Relaxed structures from a DFT study of an adlayer of (CH3)3CN on Si-terminated NbSi2(10-12)

They can include metastable forms and reference structures, such as a clean host or a free molecule. Learned potentials proposed many of the starting structures, and made any amorphous part.

A slab (C8H18N2Nb36Si80), relaxed in rev-vdW-DF2 with the first 60 atoms held:
144
Lattice="14.3393 0 0 -1.4309 14.2677 0 0 0 27.5" pbc="T T F"
Si 10.837 1.617 6
Si 6.56 2.243 6.037
Si -0.275 5.184 6
Si 9.787 5.81 6.037
Si 2.952 8.751 6
Si 13.014 9.377 6.037
Si 6.179 12.318 6
Si 1.902 12.944 6.037
Si 13.782 0.504 6.487
Si 2.67 4.071 6.487
Si 5.897 7.638 6.487
Si 9.124 11.205 6.487
Nb 8.364 0.541 6.881
Si 4.105 1.081 6.863
Nb 11.592 4.108 6.881
Si 7.332 4.648 6.863
Nb 0.479 7.675 6.881
Si 10.559 8.215 6.863
Nb 3.706 11.241 6.881
Si -0.553 11.782 6.863
Nb 0.284 2.986 7.313
Nb 3.511 6.553 7.313
Nb 6.738 10.12 7.313
Nb 9.965 13.687 7.313
Nb 1.702 0.082 7.744
Nb 4.929 3.648 7.744
Nb 8.156 7.215 7.744
Nb 11.384 10.782 7.744
Si 9.119 3.031 7.763
Si 12.346 6.598 7.763
Si 1.234 10.165 7.763
Si 4.461 13.732 7.763
Si 12.238 1.901 8.138
Si 1.126 5.468 8.138
Si 4.353 9.035 8.138
Si 7.58 12.602 8.138
Si 6.803 2.023 8.588
Si 2.526 2.649 8.626
Si 10.03 5.59 8.588
Si 5.753 6.216 8.626
Si 13.257 9.157 8.588
Si 8.981 9.783 8.626
Si 2.145 12.724 8.588
Si 12.208 13.35 8.626
Si 9.748 0.911 9.076
Si 12.975 4.478 9.076
Si 1.863 8.045 9.076
Si 5.09 11.611 9.076
Nb 4.331 0.947 9.47
Si 0.071 1.487 9.451
Nb 7.558 4.514 9.47
Si 3.298 5.054 9.451
Nb 10.785 8.081 9.47
Si 6.525 8.621 9.451
Nb -0.327 11.648 9.47
Si 9.753 12.188 9.451
Nb 10.589 3.393 9.901
Nb -0.523 6.959 9.901
Nb 2.704 10.526 9.901
Nb 5.931 14.093 9.901
Nb 12.007 0.499 10.307
Si 5.083 3.424 10.32
Nb 0.89 4.054 10.333
Si 8.299 7.004 10.331
Nb 4.122 7.633 10.307
Si 11.538 10.558 10.32
Nb 7.344 11.187 10.333
Si 0.414 14.138 10.331
Si 8.227 2.294 10.705
Si 11.44 5.864 10.696
Si 0.343 9.427 10.704
Si 3.554 12.998 10.696
Si 2.722 2.422 11.25
Si 12.833 3.057 11.175
Si 1.723 6.62 11.16
Si 9.176 9.556 11.25
Si 4.948 10.191 11.175
Si 8.177 13.754 11.16
Si 5.956 6.013 11.253
Si 12.41 13.147 11.253
Si 5.727 1.307 11.676
Si 8.926 4.895 11.693
Si 12.181 8.441 11.675
Si 1.041 12.029 11.693
Nb 3.54 4.951 12.049
Nb 9.994 12.085 12.048
Nb 0.293 1.388 12.062
Nb 6.747 8.522 12.062
Si 10.415 1.919 12.162
Si 13.621 5.52 12.191
Si 2.53 9.053 12.162
Si 5.736 12.653 12.191
Nb 3.378 0.192 12.398
Nb 6.593 3.765 12.393
Nb 9.832 7.326 12.398
Nb 13.047 10.899 12.393
Nb 11.167 4.476 12.849
Nb 3.282 11.609 12.849
Si 12.258 0.388 12.94
Nb 7.958 0.911 12.873
Si 4.373 7.522 12.94
Nb 0.073 8.045 12.872
Si 1.197 4.112 12.953
Si 7.651 11.245 12.953
Si 4.28 2.632 13.151
Si 7.438 6.183 13.211
Si 10.734 9.766 13.151
Si -0.447 13.317 13.211
Si 12.886 2.761 13.599
Si 8.92 3.309 13.623
Si 2.07 6.607 13.586
Si 12.131 6.9 13.639
Si 5 9.895 13.599
Si 1.035 10.443 13.623
Si 8.523 13.739 13.587
Si 4.246 14.034 13.639
N 0.363 2.857 13.96
N 6.816 9.991 13.961
H 2.424 1.476 15.214
H 8.877 8.608 15.207
H 2.773 3.223 15.361
H 9.228 10.354 15.363
H 0.025 0.622 15.549
C 0.653 2.716 15.465
C 7.107 9.849 15.465
H 6.481 7.754 15.55
C 2.123 2.407 15.715
C 8.577 9.538 15.713
H 7.325 12.008 15.747
H 0.876 4.874 15.754
H 13.068 1.78 15.976
H 13.55 4.282 15.979
H 5.182 8.911 15.975
H 5.665 11.411 15.99
C 14.15 1.577 16.051
C 0.272 4.039 16.144
C 6.265 8.71 16.051
C 6.728 11.172 16.146
H 2.295 2.288 16.796
H 8.75 9.412 16.793
H 0.048 1.469 17.119
H 6.501 8.603 17.12
H 0.449 3.97 17.228
H 6.916 11.105 17.228

A slab (C8H18N2Nb36Si80), relaxed in rev-vdW-DF2 with the first 60 atoms held:
144
Lattice="14.3393 0 0 -1.4309 14.2677 0 0 0 27.5" pbc="T T F"
Si 10.837 1.617 6
Si 6.56 2.243 6.037
Si -0.275 5.184 6
Si 9.787 5.81 6.037
Si 2.952 8.751 6
Si 13.014 9.377 6.037
Si 6.179 12.318 6
Si 1.902 12.944 6.037
Si 13.782 0.504 6.487
Si 2.67 4.071 6.487
Si 5.897 7.638 6.487
Si 9.124 11.205 6.487
Nb 8.364 0.541 6.881
Si 4.105 1.081 6.863
Nb 11.592 4.108 6.881
Si 7.332 4.648 6.863
Nb 0.479 7.675 6.881
Si 10.559 8.215 6.863
Nb 3.706 11.241 6.881
Si -0.553 11.782 6.863
Nb 0.284 2.986 7.313
Nb 3.511 6.553 7.313
Nb 6.738 10.12 7.313
Nb 9.965 13.687 7.313
Nb 1.702 0.082 7.744
Nb 4.929 3.648 7.744
Nb 8.156 7.215 7.744
Nb 11.384 10.782 7.744
Si 9.119 3.031 7.763
Si 12.346 6.598 7.763
Si 1.234 10.165 7.763
Si 4.461 13.732 7.763
Si 12.238 1.901 8.138
Si 1.126 5.468 8.138
Si 4.353 9.035 8.138
Si 7.58 12.602 8.138
Si 6.803 2.023 8.588
Si 2.526 2.649 8.626
Si 10.03 5.59 8.588
Si 5.753 6.216 8.626
Si 13.257 9.157 8.588
Si 8.981 9.783 8.626
Si 2.145 12.724 8.588
Si 12.208 13.35 8.626
Si 9.748 0.911 9.076
Si 12.975 4.478 9.076
Si 1.863 8.045 9.076
Si 5.09 11.611 9.076
Nb 4.331 0.947 9.47
Si 0.071 1.487 9.451
Nb 7.558 4.514 9.47
Si 3.298 5.054 9.451
Nb 10.785 8.081 9.47
Si 6.525 8.621 9.451
Nb -0.327 11.648 9.47
Si 9.753 12.188 9.451
Nb 10.589 3.393 9.901
Nb -0.523 6.959 9.901
Nb 2.704 10.526 9.901
Nb 5.931 14.093 9.901
Nb 12.003 0.49 10.29
Si 5.082 3.416 10.324
Nb 0.9 4.061 10.301
Si 8.314 6.994 10.343
Nb 4.117 7.624 10.29
Si 11.536 10.55 10.324
Nb 7.355 11.195 10.301
Si 0.429 14.127 10.344
Si 8.221 2.295 10.698
Si 11.459 5.856 10.698
Si 0.336 9.429 10.698
Si 3.574 12.99 10.698
Si 2.735 2.436 11.233
Si 12.855 3.034 11.158
Si 5.949 5.997 11.219
Si 1.726 6.626 11.17
Si 9.19 9.57 11.233
Si 4.97 10.168 11.158
Si 12.403 13.131 11.219
Si 8.18 13.76 11.17
Si 5.704 1.287 11.69
Si 8.95 4.89 11.684
Si 12.158 8.421 11.69
Si 1.065 12.024 11.685
Nb 3.533 4.949 12.045
Nb 9.987 12.083 12.045
Nb 0.333 1.35 12.12
Nb 6.787 8.484 12.12
Si 10.468 1.898 12.21
Si 13.684 5.471 12.217
Si 2.583 9.032 12.21
Si 5.799 12.605 12.217
Nb 6.589 3.727 12.411
Nb 13.043 10.861 12.411
Nb 3.304 0.225 12.483
Nb 9.758 7.359 12.483
Nb 11.197 4.454 12.85
Si 12.249 0.246 12.908
Nb 7.957 0.89 12.855
Si 1.128 3.853 12.908
Si 4.364 7.38 12.908
Nb 0.071 8.024 12.855
Si 7.582 10.986 12.908
Nb 3.312 11.588 12.85
Si 4.254 2.638 13.179
Si 7.345 6.014 13.22
Si 10.708 9.772 13.179
Si -0.541 13.148 13.221
Si 12.867 2.671 13.568
Si 8.936 3.273 13.609
Si 1.723 6.215 13.575
Si 12.141 6.861 13.606
Si 4.982 9.804 13.568
Si 1.051 10.407 13.609
Si 8.177 13.349 13.575
Si 4.256 13.995 13.606
N 1.537 0.365 13.882
N 7.991 7.498 13.881
H 2.762 2.37 15.317
H 9.21 9.508 15.315
C 1.514 0.582 15.391
H 1.007 2.707 15.427
C 7.969 7.715 15.391
H 7.454 9.838 15.429
H 13.684 0.833 15.542
H 5.798 7.957 15.543
H 6.358 6.27 15.731
H 10.042 7.099 15.68
H 12.806 13.412 15.729
H 2.155 14.226 15.682
C 1.81 2.033 15.758
H 8.875 5.756 15.751
C 8.259 9.167 15.758
H 0.982 12.888 15.754
C 0.141 0.197 15.954
C 9.037 6.813 16.021
C 6.598 7.324 15.955
C 1.148 13.944 16.023
H 1.899 2.12 16.851
H 8.35 9.254 16.851
H 0.14 0.317 17.047
H 6.596 7.445 17.048
H 9.003 6.898 17.118
H 1.114 14.031 17.119

A slab (C8H18N2Nb36Si80), relaxed in rev-vdW-DF2 with the first 60 atoms held:
144
Lattice="14.3393 0 0 -1.4309 14.2677 0 0 0 27.5" pbc="T T F"
Si 10.837 1.617 6
Si 6.56 2.243 6.037
Si -0.275 5.184 6
Si 9.787 5.81 6.037
Si 2.952 8.751 6
Si 13.014 9.377 6.037
Si 6.179 12.318 6
Si 1.902 12.944 6.037
Si 13.782 0.504 6.487
Si 2.67 4.071 6.487
Si 5.897 7.638 6.487
Si 9.124 11.205 6.487
Nb 8.364 0.541 6.881
Si 4.105 1.081 6.863
Nb 11.592 4.108 6.881
Si 7.332 4.648 6.863
Nb 0.479 7.675 6.881
Si 10.559 8.215 6.863
Nb 3.706 11.241 6.881
Si -0.553 11.782 6.863
Nb 0.284 2.986 7.313
Nb 3.511 6.553 7.313
Nb 6.738 10.12 7.313
Nb 9.965 13.687 7.313
Nb 1.702 0.082 7.744
Nb 4.929 3.648 7.744
Nb 8.156 7.215 7.744
Nb 11.384 10.782 7.744
Si 9.119 3.031 7.763
Si 12.346 6.598 7.763
Si 1.234 10.165 7.763
Si 4.461 13.732 7.763
Si 12.238 1.901 8.138
Si 1.126 5.468 8.138
Si 4.353 9.035 8.138
Si 7.58 12.602 8.138
Si 6.803 2.023 8.588
Si 2.526 2.649 8.626
Si 10.03 5.59 8.588
Si 5.753 6.216 8.626
Si 13.257 9.157 8.588
Si 8.981 9.783 8.626
Si 2.145 12.724 8.588
Si 12.208 13.35 8.626
Si 9.748 0.911 9.076
Si 12.975 4.478 9.076
Si 1.863 8.045 9.076
Si 5.09 11.611 9.076
Nb 4.331 0.947 9.47
Si 0.071 1.487 9.451
Nb 7.558 4.514 9.47
Si 3.298 5.054 9.451
Nb 10.785 8.081 9.47
Si 6.525 8.621 9.451
Nb -0.327 11.648 9.47
Si 9.753 12.188 9.451
Nb 10.589 3.393 9.901
Nb -0.523 6.959 9.901
Nb 2.704 10.526 9.901
Nb 5.931 14.093 9.901
Nb 12.01 0.497 10.302
Si 5.08 3.422 10.321
Nb 0.889 4.046 10.328
Si 8.31 6.986 10.319
Nb 4.126 7.631 10.31
Si 11.544 10.563 10.344
Nb 7.345 11.201 10.295
Si 0.417 14.133 10.332
Si 8.227 2.292 10.7
Si 11.44 5.859 10.69
Si 0.348 9.424 10.705
Si 3.565 12.998 10.703
Si 2.732 2.417 11.245
Si 12.83 3.043 11.171
Si 5.954 5.989 11.234
Si 1.724 6.618 11.155
Si 9.169 9.568 11.217
Si 4.957 10.201 11.166
Si 12.425 13.158 11.246
Si 8.196 13.73 11.151
Si 5.734 1.303 11.67
Si 8.921 4.877 11.698
Si 12.166 8.46 11.689
Si 1.047 12.002 11.687
Nb 3.538 4.948 12.047
Nb 0.303 1.397 12.064
Nb 6.749 8.509 12.051
Nb 10.021 12.056 12.123
Si 10.402 1.897 12.167
Si 13.619 5.52 12.172
Si 2.59 9.059 12.216
Si 5.811 12.603 12.232
Nb 3.383 0.186 12.397
Nb 6.59 3.76 12.399
Nb 9.81 7.295 12.41
Nb 12.984 10.93 12.484
Nb 11.168 4.474 12.846
Si 12.217 0.388 12.928
Nb 7.966 0.89 12.858
Si 1.185 4.118 12.937
Si 4.414 7.433 12.938
Nb 0.076 8.045 12.866
Si 7.614 10.979 12.905
Nb 3.295 11.595 12.86
Si 4.283 2.62 13.152
Si 7.404 6.185 13.202
Si 10.555 9.576 13.219
Si -0.376 13.344 13.192
Si 12.883 2.737 13.595
Si 8.923 3.293 13.621
Si 2.049 6.582 13.573
Si 12.15 6.854 13.646
Si 5.012 9.865 13.578
Si 1.02 10.449 13.611
Si 8.322 13.49 13.573
Si 4.259 14.014 13.607
N 11.212 11.051 13.884
N 0.358 2.883 13.962
H 2.486 1.653 15.261
H 2.744 3.419 15.36
C 11.176 11.237 15.397
H 12.577 12.885 15.397
H 10.861 13.395 15.387
C 0.651 2.803 15.47
H 9.031 11.653 15.548
H 0.167 0.69 15.583
C 2.135 2.582 15.733
H 0.741 4.979 15.706
H 9.446 9.919 15.667
H 13.191 10.448 15.683
H 11.914 9.21 15.768
C 11.572 12.654 15.782
C 9.772 10.939 15.936
H 13.123 1.755 15.97
H 13.458 4.289 15.959
C 12.166 10.25 16.03
C -0.123 1.63 16.07
C 0.194 4.117 16.119
H 2.307 2.502 16.818
H 11.596 12.749 16.878
H 9.773 11.013 17.034
H 0.101 1.553 17.144
H 12.143 10.345 17.126
H 0.383 4.082 17.203

A slab (C12H27N3Nb36Si80), relaxed in rev-vdW-DF2 with the first 60 atoms held:
158
Lattice="14.3393 0 0 -1.4309 14.2677 0 0 0 27.5" pbc="T T F"
Si 10.837 1.617 6
Si 6.56 2.243 6.037
Si -0.275 5.184 6
Si 9.787 5.81 6.037
Si 2.952 8.751 6
Si 13.014 9.377 6.037
Si 6.179 12.318 6
Si 1.902 12.944 6.037
Si 13.782 0.504 6.487
Si 2.67 4.071 6.487
Si 5.897 7.638 6.487
Si 9.124 11.205 6.487
Nb 8.364 0.541 6.881
Si 4.105 1.081 6.863
Nb 11.592 4.108 6.881
Si 7.332 4.648 6.863
Nb 0.479 7.675 6.881
Si 10.559 8.215 6.863
Nb 3.706 11.241 6.881
Si -0.553 11.782 6.863
Nb 0.284 2.986 7.313
Nb 3.511 6.553 7.313
Nb 6.738 10.12 7.313
Nb 9.965 13.687 7.313
Nb 1.702 0.082 7.744
Nb 4.929 3.648 7.744
Nb 8.156 7.215 7.744
Nb 11.384 10.782 7.744
Si 9.119 3.031 7.763
Si 12.346 6.598 7.763
Si 1.234 10.165 7.763
Si 4.461 13.732 7.763
Si 12.238 1.901 8.138
Si 1.126 5.468 8.138
Si 4.353 9.035 8.138
Si 7.58 12.602 8.138
Si 6.803 2.023 8.588
Si 2.526 2.649 8.626
Si 10.03 5.59 8.588
Si 5.753 6.216 8.626
Si 13.257 9.157 8.588
Si 8.981 9.783 8.626
Si 2.145 12.724 8.588
Si 12.208 13.35 8.626
Si 9.748 0.911 9.076
Si 12.975 4.478 9.076
Si 1.863 8.045 9.076
Si 5.09 11.611 9.076
Nb 4.331 0.947 9.47
Si 0.071 1.487 9.451
Nb 7.558 4.514 9.47
Si 3.298 5.054 9.451
Nb 10.785 8.081 9.47
Si 6.525 8.621 9.451
Nb -0.327 11.648 9.47
Si 9.753 12.188 9.451
Nb 10.589 3.393 9.901
Nb -0.523 6.959 9.901
Nb 2.704 10.526 9.901
Nb 5.931 14.093 9.901
Nb 12.01 0.495 10.308
Si 5.101 3.424 10.336
Nb 0.89 4.047 10.328
Si 8.303 6.992 10.317
Nb 4.127 7.627 10.314
Si 11.543 10.566 10.342
Nb 7.344 11.197 10.293
Si 0.415 14.129 10.332
Si 8.219 2.293 10.72
Si 11.441 5.863 10.685
Si 0.347 9.424 10.703
Si 3.56 12.994 10.696
Si 2.718 2.41 11.223
Si 12.833 3.048 11.174
Si 5.972 5.976 11.211
Si 1.726 6.621 11.157
Si 9.174 9.566 11.209
Si 4.958 10.2 11.168
Si 8.198 13.73 11.162
Si 12.425 13.159 11.25
Si 5.727 1.294 11.661
Si 8.909 4.886 11.691
Si 12.166 8.464 11.685
Si 1.044 12 11.687
Nb 3.542 4.947 12.046
Nb 6.752 8.507 12.044
Nb 0.305 1.395 12.063
Si 10.389 1.872 12.12
Nb 10.019 12.055 12.121
Si 13.632 5.529 12.174
Si 2.593 9.049 12.208
Si 5.834 12.593 12.227
Nb 3.382 0.18 12.393
Nb 9.803 7.295 12.416
Nb 6.59 3.749 12.507
Nb 12.981 10.93 12.485
Nb 11.201 4.5 12.845
Si 12.203 0.378 12.947
Nb 7.942 0.908 12.897
Si 1.184 4.112 12.932
Si 4.428 7.399 12.945
Nb 0.078 8.044 12.866
Si 7.617 10.941 12.908
Nb 3.295 11.578 12.852
Si 4.229 2.625 13.125
Si 7.363 6.22 13.202
Si 10.549 9.583 13.214
Si -0.378 13.343 13.197
Si 12.89 2.719 13.595
Si 9.084 3.367 13.626
Si 2.039 6.565 13.577
Si 12.151 6.872 13.633
Si 4.967 9.808 13.576
Si 1.022 10.444 13.605
Si 8.221 13.384 13.582
Si 4.244 13.944 13.565
N 11.212 11.051 13.888
N 0.362 2.878 13.966
N 7.631 2.637 14.28
H 2.528 1.712 15.273
H 2.729 3.488 15.367
C 11.174 11.236 15.399
H 12.538 12.914 15.382
H 10.811 13.386 15.402
C 0.656 2.807 15.474
H 0.241 0.68 15.592
H 9.022 11.611 15.55
C 2.147 2.632 15.742
H 5.226 2.669 15.662
H 0.68 4.986 15.703
H 9.471 9.886 15.678
H 13.205 10.489 15.687
H 5.958 1.05 15.837
C 7.4 2.688 15.779
H 6.658 4.74 15.81
H 11.956 9.224 15.762
C 11.545 12.661 15.784
C 9.777 10.914 15.942
H 13.162 1.702 15.966
H 13.421 4.248 15.966
H 8.423 4.608 16.02
C 12.184 10.268 16.031
H 8.483 0.823 16.113
C -0.082 1.612 16.074
C 6.039 2.103 16.144
C 0.162 4.108 16.122
H 9.501 2.286 16.224
C 7.457 4.139 16.27
C 8.506 1.868 16.459
H 2.316 2.562 16.828
H 11.586 12.752 16.88
H 9.778 10.994 17.039
H 12.156 10.356 17.127
H 0.138 1.546 17.15
H 5.896 2.157 17.234
H 0.358 4.082 17.205
H 7.335 4.169 17.363
H 8.376 1.883 17.551

A slab (C12H27N3Nb36Si80), relaxed in rev-vdW-DF2 with the first 60 atoms held:
158
Lattice="14.3393 0 0 -1.4309 14.2677 0 0 0 27.5" pbc="T T F"
Si 10.837 1.617 6
Si 6.56 2.243 6.037
Si -0.275 5.184 6
Si 9.787 5.81 6.037
Si 2.952 8.751 6
Si 13.014 9.377 6.037
Si 6.179 12.318 6
Si 1.902 12.944 6.037
Si 13.782 0.504 6.487
Si 2.67 4.071 6.487
Si 5.897 7.638 6.487
Si 9.124 11.205 6.487
Nb 8.364 0.541 6.881
Si 4.105 1.081 6.863
Nb 11.592 4.108 6.881
Si 7.332 4.648 6.863
Nb 0.479 7.675 6.881
Si 10.559 8.215 6.863
Nb 3.706 11.241 6.881
Si -0.553 11.782 6.863
Nb 0.284 2.986 7.313
Nb 3.511 6.553 7.313
Nb 6.738 10.12 7.313
Nb 9.965 13.687 7.313
Nb 1.702 0.082 7.744
Nb 4.929 3.648 7.744
Nb 8.156 7.215 7.744
Nb 11.384 10.782 7.744
Si 9.119 3.031 7.763
Si 12.346 6.598 7.763
Si 1.234 10.165 7.763
Si 4.461 13.732 7.763
Si 12.238 1.901 8.138
Si 1.126 5.468 8.138
Si 4.353 9.035 8.138
Si 7.58 12.602 8.138
Si 6.803 2.023 8.588
Si 2.526 2.649 8.626
Si 10.03 5.59 8.588
Si 5.753 6.216 8.626
Si 13.257 9.157 8.588
Si 8.981 9.783 8.626
Si 2.145 12.724 8.588
Si 12.208 13.35 8.626
Si 9.748 0.911 9.076
Si 12.975 4.478 9.076
Si 1.863 8.045 9.076
Si 5.09 11.611 9.076
Nb 4.331 0.947 9.47
Si 0.071 1.487 9.451
Nb 7.558 4.514 9.47
Si 3.298 5.054 9.451
Nb 10.785 8.081 9.47
Si 6.525 8.621 9.451
Nb -0.327 11.648 9.47
Si 9.753 12.188 9.451
Nb 10.589 3.393 9.901
Nb -0.523 6.959 9.901
Nb 2.704 10.526 9.901
Nb 5.931 14.093 9.901
Nb 12.006 0.499 10.311
Si 5.106 3.425 10.337
Nb 0.89 4.056 10.333
Si 8.294 7.009 10.328
Nb 4.125 7.631 10.311
Si 11.54 10.559 10.318
Nb 7.344 11.182 10.333
Si 0.412 14.131 10.331
Si 8.219 2.295 10.723
Si 11.441 5.868 10.693
Si 0.342 9.427 10.704
Si 3.554 12.992 10.692
Si 2.706 2.413 11.226
Si 12.837 3.061 11.178
Si 5.974 6 11.233
Si 1.724 6.625 11.163
Si 9.181 9.55 11.246
Si 4.948 10.188 11.173
Si 8.178 13.751 11.164
Si 12.409 13.146 11.254
Si 5.718 1.293 11.669
Si 8.912 4.905 11.686
Si 12.183 8.445 11.672
Si 1.041 12.026 11.694
Nb 3.543 4.951 12.044
Nb 0.292 1.384 12.063
Si 10.396 1.901 12.118
Nb 6.748 8.515 12.052
Nb 9.992 12.082 12.053
Si 13.638 5.53 12.199
Si 2.532 9.047 12.158
Si 5.763 12.654 12.197
Nb 3.377 0.185 12.396
Nb 9.83 7.322 12.403
Nb 13.046 10.898 12.394
Nb 6.594 3.756 12.506
Nb 11.2 4.5 12.848
Nb 3.287 11.595 12.845
Nb 7.931 0.934 12.911
Si 1.198 4.106 12.949
Si 4.381 7.503 12.943
Nb 0.075 8.046 12.873
Si 7.654 11.203 12.945
Si 12.237 0.38 12.953
Si 4.221 2.641 13.119
Si 7.398 6.222 13.213
Si 10.725 9.768 13.153
Si -0.45 13.316 13.212
Si 12.894 2.744 13.601
Si 9.076 3.389 13.628
Si 2.069 6.601 13.591
Si 12.134 6.919 13.628
Si 4.997 9.871 13.596
Si 1.038 10.441 13.619
Si 8.462 13.662 13.592
Si 4.227 13.965 13.612
N 0.368 2.847 13.963
N 6.812 9.969 13.967
N 7.63 2.664 14.296
H 2.446 1.486 15.229
H 8.862 8.57 15.224
H 2.771 3.24 15.352
H 9.224 10.314 15.365
H 0.053 0.61 15.544
C 0.66 2.711 15.467
H 6.454 7.737 15.539
C 7.1 9.826 15.47
H 5.665 1.364 15.707
C 2.134 2.42 15.719
H 5.248 3.103 15.692
C 8.568 9.506 15.722
C 7.384 2.706 15.792
H 0.863 4.87 15.76
H 7.345 11.979 15.773
H 7.019 4.857 15.866
H 13.088 1.753 15.984
H 13.542 4.263 15.979
H 5.17 8.902 15.988
H 5.67 11.404 15.979
H 8.107 0.672 16.101
C 14.172 1.561 16.053
C 5.934 2.352 16.112
C 0.266 4.029 16.147
C 6.251 8.69 16.053
H 9.374 1.922 16.229
H 8.719 4.404 16.159
C 6.728 11.149 16.153
C 7.673 4.109 16.341
C 8.32 1.691 16.459
H 2.308 2.318 16.802
H 8.737 9.39 16.804
H 0.079 1.448 17.119
H 6.497 8.569 17.119
H 5.791 2.328 17.204
H 0.44 3.958 17.232
H 6.894 11.07 17.238
H 7.496 4.128 17.427
H 8.191 1.715 17.552

A slab (C12H27N3Nb36Si80), relaxed in rev-vdW-DF2 with the first 60 atoms held:
158
Lattice="14.3393 0 0 -1.4309 14.2677 0 0 0 27.5" pbc="T T F"
Si 10.837 1.617 6
Si 6.56 2.243 6.037
Si -0.275 5.184 6
Si 9.787 5.81 6.037
Si 2.952 8.751 6
Si 13.014 9.377 6.037
Si 6.179 12.318 6
Si 1.902 12.944 6.037
Si 13.782 0.504 6.487
Si 2.67 4.071 6.487
Si 5.897 7.638 6.487
Si 9.124 11.205 6.487
Nb 8.364 0.541 6.881
Si 4.105 1.081 6.863
Nb 11.592 4.108 6.881
Si 7.332 4.648 6.863
Nb 0.479 7.675 6.881
Si 10.559 8.215 6.863
Nb 3.706 11.241 6.881
Si -0.553 11.782 6.863
Nb 0.284 2.986 7.313
Nb 3.511 6.553 7.313
Nb 6.738 10.12 7.313
Nb 9.965 13.687 7.313
Nb 1.702 0.082 7.744
Nb 4.929 3.648 7.744
Nb 8.156 7.215 7.744
Nb 11.384 10.782 7.744
Si 9.119 3.031 7.763
Si 12.346 6.598 7.763
Si 1.234 10.165 7.763
Si 4.461 13.732 7.763
Si 12.238 1.901 8.138
Si 1.126 5.468 8.138
Si 4.353 9.035 8.138
Si 7.58 12.602 8.138
Si 6.803 2.023 8.588
Si 2.526 2.649 8.626
Si 10.03 5.59 8.588
Si 5.753 6.216 8.626
Si 13.257 9.157 8.588
Si 8.981 9.783 8.626
Si 2.145 12.724 8.588
Si 12.208 13.35 8.626
Si 9.748 0.911 9.076
Si 12.975 4.478 9.076
Si 1.863 8.045 9.076
Si 5.09 11.611 9.076
Nb 4.331 0.947 9.47
Si 0.071 1.487 9.451
Nb 7.558 4.514 9.47
Si 3.298 5.054 9.451
Nb 10.785 8.081 9.47
Si 6.525 8.621 9.451
Nb -0.327 11.648 9.47
Si 9.753 12.188 9.451
Nb 10.589 3.393 9.901
Nb -0.523 6.959 9.901
Nb 2.704 10.526 9.901
Nb 5.931 14.093 9.901
Nb 12.013 0.502 10.301
Si 5.065 3.439 10.329
Nb 0.897 4.06 10.306
Si 8.305 6.985 10.322
Nb 4.119 7.611 10.332
Si 11.542 10.559 10.338
Nb 7.343 11.198 10.301
Si 0.453 14.124 10.337
Si 8.227 2.293 10.694
Si 11.453 5.857 10.697
Si 0.333 9.418 10.691
Si 3.564 12.995 10.73
Si 8.199 13.723 11.141
Si 2.742 2.434 11.248
Si 12.839 3.059 11.161
Si 5.954 5.974 11.244
Si 1.716 6.618 11.176
Si 9.174 9.566 11.211
Si 4.949 10.178 11.158
Si 12.406 13.138 11.212
Si 5.69 1.331 11.685
Si 8.958 4.857 11.667
Si 12.163 8.458 11.687
Si 1.027 11.992 11.686
Nb 0.312 1.389 12.042
Nb 3.525 4.947 12.048
Nb 6.757 8.505 12.055
Nb 10.007 12.049 12.123
Si 10.47 1.925 12.226
Si 13.638 5.456 12.156
Si 2.525 9.087 12.193
Si 5.79 12.61 12.173
Nb 6.608 3.745 12.404
Nb 9.817 7.292 12.411
Nb 3.36 0.188 12.508
Nb 12.972 10.926 12.478
Nb 0.062 8.027 12.842
Si 12.272 0.357 12.904
Nb 7.993 0.921 12.856
Si 1.125 3.897 12.95
Nb 11.191 4.464 12.864
Si 4.411 7.632 12.944
Si 7.607 11.031 12.914
Nb 3.257 11.632 12.906
Si 4.184 2.656 13.212
Si 7.492 6.18 13.151
Si 10.564 9.585 13.224
Si -0.451 13.363 13.156
Si 12.971 2.784 13.586
Si 8.921 3.328 13.612
Si 1.754 6.258 13.588
Si 12.171 6.838 13.624
Si 5.226 10.101 13.576
Si 0.987 10.394 13.612
Si 8.452 13.64 13.565
Si 4.416 14.104 13.627
N 11.207 11.072 13.886
N 3.569 6.396 13.964
N 2.978 13.369 14.293
H 5.643 5.042 15.232
H 12.503 13.022 15.319
H 5.973 6.793 15.359
C 11.182 11.291 15.393
H 10.767 13.438 15.424
H 3.254 4.164 15.544
C 3.857 6.264 15.467
H 9.025 11.634 15.538
C 5.331 5.975 15.723
H 9.505 9.922 15.718
H 13.223 10.571 15.68
H 1.049 12.029 15.71
H 0.586 13.757 15.71
H 4.056 8.424 15.755
H 11.99 9.293 15.777
C 11.537 12.728 15.76
C 2.734 13.411 15.79
H 3.745 1.283 15.862
H 1.945 5.304 15.982
H 2.394 7.814 15.969
C 12.206 10.343 16.033
C 9.792 10.962 15.951
H 5.459 0.875 16.141
C 3.03 5.115 16.053
C 3.457 7.584 16.143
H 3.505 11.395 16.1
C 1.295 13.021 16.119
H 4.744 12.674 16.218
C 4.422 0.554 16.333
C 3.698 12.42 16.455
H 5.503 5.871 16.805
H 11.625 12.816 16.854
H 9.794 11.076 17.045
H 3.273 5.004 17.12
H 12.183 10.446 17.128
H 3.627 7.516 17.228
H 1.162 12.986 17.212
H 4.254 0.572 17.421
H 3.575 12.443 17.548
